Relaxed structures: Os(0001) on ZrO2-ended BaZrO3(001) (cubic perovskite structure)

The metal film is strained to fit the substrate, and the learned potential PET-MAD placed it. DFT then relaxed the substrate's upper half and the film's two nearest planes, with the rest of the film rigid.

The substrate's slab alone (12 Ba, 36 O and 12 Zr atoms), relaxed in r2SCAN+rVV10:
60
Lattice="4.1933 8.3866 0 -8.3866 8.3866 0 0 0 26.454" pbc="T T F"
O -2.095 2.1 5.5
O -6.288 6.293 5.5
O -2.095 6.293 5.5
O 2.098 6.293 5.5
O -6.288 10.487 5.5
O -2.095 10.487 5.5
Ba -0.001 4.19 5.616
Ba -4.195 8.383 5.616
Ba -0.001 8.383 5.616
Ba 4.192 8.383 5.616
Ba -4.195 12.576 5.616
Ba -0.001 12.576 5.616
Zr -2.097 2.097 7.541
O 0 2.097 7.541
O -2.097 4.193 7.541
O 2.097 4.193 7.541
Zr -6.29 6.29 7.541
O -4.193 6.29 7.541
Zr -2.097 6.29 7.541
O 0 6.29 7.541
Zr 2.097 6.29 7.541
O -6.29 8.387 7.541
O -2.097 8.387 7.541
O 2.097 8.387 7.541
Zr -6.29 10.483 7.541
O -4.193 10.483 7.541
Zr -2.097 10.483 7.541
O 0 10.483 7.541
O -2.097 12.58 7.541
O -4.193 14.676 7.541
O -2.098 6.289 9.697
O 2.096 6.289 9.697
O -6.291 10.482 9.697
O -2.097 10.482 9.697
O 2.096 10.482 9.697
O -2.098 14.676 9.697
Ba 0 -0.001 9.779
Ba -4.194 4.193 9.779
Ba 0 4.193 9.779
Ba -4.194 8.386 9.779
Ba 0 8.386 9.779
Ba -4.194 12.579 9.779
O -0.001 2.095 11.702
O -2.098 4.192 11.702
O 2.095 4.192 11.702
O -4.194 6.288 11.702
Zr -2.098 6.288 11.671
O -0.001 6.288 11.702
Zr 2.096 6.288 11.671
O -6.292 8.385 11.702
O -2.098 8.385 11.702
O 2.095 8.385 11.702
Zr -6.291 10.482 11.671
O -4.195 10.482 11.702
Zr -2.098 10.482 11.671
O -0.001 10.482 11.702
Zr 2.096 10.482 11.671
O -2.098 12.578 11.702
O -4.194 14.675 11.702
Zr -2.098 14.675 11.671

The strained film alone (68 Os atoms), relaxed in r2SCAN+rVV10:
68
Lattice="4.1933 8.3866 0 -8.3866 8.3866 0 0 0 26.454" pbc="T T F"
Os -1.171 1.918 13.944
Os 0.556 3.892 13.944
Os -2.157 4.385 13.944
Os -4.87 4.878 13.944
Os 2.283 5.865 13.944
Os -0.431 6.358 13.944
Os -3.144 6.852 13.944
Os -5.857 7.345 13.944
Os 1.296 8.332 13.944
Os -1.417 8.825 13.944
Os -4.13 9.318 13.944
Os -6.844 9.812 13.944
Os 0.309 10.798 13.944
Os -2.404 11.292 13.944
Os -5.117 11.785 13.944
Os -3.39 13.758 13.944
Os -4.377 16.225 13.944
Os 0.06 0.95 16.062
Os -0.926 3.416 16.062
Os -3.64 3.91 16.062
Os 0.8 5.389 16.062
Os -1.913 5.883 16.062
Os -4.626 6.376 16.062
Os 2.527 7.363 16.062
Os -0.186 7.856 16.062
Os -2.9 8.349 16.062
Os -5.613 8.843 16.062
Os 1.54 9.829 16.062
Os -1.173 10.323 16.062
Os -3.886 10.816 16.062
Os -6.6 11.309 16.062
Os -2.16 12.789 16.062
Os -4.873 13.283 16.062
Os -3.146 15.256 16.062
Os -1.168 1.913 18.232
Os 0.559 3.887 18.232
Os -2.155 4.38 18.232
Os -4.868 4.874 18.232
Os 2.285 5.86 18.232
Os -0.428 6.353 18.232
Os -3.141 6.847 18.232
Os -5.855 7.34 18.232
Os 1.299 8.327 18.232
Os -1.415 8.82 18.232
Os -4.128 9.313 18.232
Os -6.841 9.807 18.232
Os 0.312 10.793 18.232
Os -2.401 11.287 18.232
Os -5.115 11.78 18.232
Os -3.388 13.753 18.232
Os -4.375 16.22 18.232
Os 0.065 0.927 20.387
Os -0.921 3.393 20.387
Os -3.635 3.887 20.387
Os 0.805 5.367 20.387
Os -1.908 5.86 20.387
Os -4.621 6.353 20.387
Os 2.532 7.34 20.387
Os -0.181 7.833 20.387
Os -2.895 8.327 20.387
Os -5.608 8.82 20.387
Os 1.545 9.807 20.387
Os -1.168 10.3 20.387
Os -3.881 10.793 20.387
Os -6.595 11.287 20.387
Os -2.155 12.767 20.387
Os -4.868 13.26 20.387
Os -3.141 15.233 20.387
